Relaxed crystal structures

CuThNSe (P4/nmm), relaxed in r2SCAN:
{"group": "P4/nmm", "origin": 2, "cell": {"a": 4.042, "c": 8.865}, "sites": [["Th", "2c", 0.25, 0.25, 0.1321], ["Cu", "2b", 0.75, 0.25, 0.5], ["Se", "2c", 0.25, 0.25, 0.6671], ["N", "2a", 0.75, 0.25, 0]]}

CuTh2PN2 (P63/mmc), relaxed in r2SCAN:
{"group": "P6_3/mmc", "cell": {"a": 4.026, "c": 14.952}, "sites": [["Th", "4f", "1/3", "2/3", 0.0986], ["N", "4f", "1/3", "2/3", 0.9391], ["Cu", "2d", "1/3", "2/3", 0.75], ["P", "2b", 0, 0, 0.25]]}

CuTh2AsN2 (P63/mmc), relaxed in r2SCAN:
{"group": "P6_3/mmc", "cell": {"a": 4.079, "c": 15.08}, "sites": [["Th", "4f", "1/3", "2/3", 0.0966], ["N", "4f", "1/3", "2/3", 0.9401], ["Cu", "2d", "1/3", "2/3", 0.75], ["As", "2b", 0, 0, 0.25]]}

CuTh2N3 (Immm), relaxed in r2SCAN:
{"group": "Immm", "cell": {"a": 4.055, "b": 3.923, "c": 12.665}, "sites": [["Cu", "2a", 0, 0, 0], ["N", "2b", 0, 0.5, 0.5], ["Th", "4i", 0, 0, 0.3449], ["N", "4j", 0.5, 0, 0.264]]}

CuTh2N3 (R-3m), relaxed in r2SCAN:
{"group": "R-3m", "cell": {"a": 3.806, "c": 25.294}, "sites": [["Cu", "3a", 0, 0, 0], ["N", "6c", 0, 0, 0.0725], ["N", "3b", 0, 0, 0.5], ["Th", "6c", 0, 0, 0.2287]]}

LiThCuP2 (P-3m1), relaxed in r2SCAN:
{"group": "P-3m1", "cell": {"a": 4.09, "c": 13.305}, "sites": [["Th", "2c", 0, 0, 0.2406], ["Cu", "2d", "1/3", "2/3", 0.0661], ["P", "2d", "1/3", "2/3", 0.8876], ["P", "2d", "1/3", "2/3", 0.3658], ["Li", "2d", "1/3", "2/3", 0.5609]]}

Th2MgCu2P4 (R-3m), relaxed in r2SCAN:
{"group": "R-3m", "cell": {"a": 4.054, "c": 38.302}, "sites": [["Mg", "3a", 0, 0, 0], ["Th", "6c", 0, 0, 0.416], ["Cu", "6c", 0, 0, 0.1897], ["P", "6c", 0, 0, 0.1276], ["P", "6c", 0, 0, 0.2941]]}

CaTh2Cu2P4 (R-3m), relaxed in r2SCAN:
{"group": "R-3m", "cell": {"a": 4.092, "c": 39.821}, "sites": [["Ca", "3a", 0, 0, 0], ["Th", "6c", 0, 0, 0.4197], ["Cu", "6c", 0, 0, 0.1888], ["P", "6c", 0, 0, 0.1291], ["P", "6c", 0, 0, 0.2887]]}
